Relaxed structures from a DFT study of the gas-phase abstraction Ni(dmap)2 + OH → Ni(CH3N(CH3)CHCH(CH3)O)(dmap) + H2O; dmap: 1-dimethylamino-2-propoxide

They can include metastable forms and fragments. Learned potentials proposed many of the starting structures.

The reactants' complex (10 C, 25 H, 2 N, 1 Ni and 3 O atoms, doublet), relaxed in ωB97X-D3(BJ):
41
pbc="F F F"
Ni 0.012 -0.036 0.02
C -0.378 -0.235 -3.94
H 0.201 0.168 -4.789
H -1.263 0.402 -3.781
H -0.725 -1.244 -4.205
C 0.459 -0.295 -2.665
H 1.346 -0.933 -2.875
O -0.285 -0.841 -1.608
C 0.941 1.092 -2.249
H 0.094 1.791 -2.271
H 1.751 1.485 -2.893
N 1.392 1.031 -0.838
C 2.674 0.321 -0.689
H 2.902 0.245 0.382
H 2.594 -0.689 -1.111
H 3.48 0.869 -1.209
C 1.481 2.38 -0.252
H 0.479 2.825 -0.275
H 1.8 2.284 0.793
H 2.205 2.988 -0.823
C -0.232 1.059 3.724
H -0.718 1.896 3.199
H 0.744 1.403 4.099
H -0.853 0.768 4.589
C -0.036 -0.104 2.755
H 0.475 -0.927 3.302
O 0.755 0.281 1.661
C -1.38 -0.611 2.231
H -2.021 0.25 2
H -1.897 -1.286 2.938
N -1.153 -1.3 0.938
C -0.403 -2.559 1.085
H 0.56 -2.36 1.571
H -0.978 -3.282 1.69
H -0.224 -2.973 0.084
C -2.425 -1.546 0.242
H -3.037 -2.26 0.82
H -2.954 -0.592 0.141
H -2.208 -1.945 -0.757
O -1.353 1.35 -0.109
H -1.823 1.132 -0.923
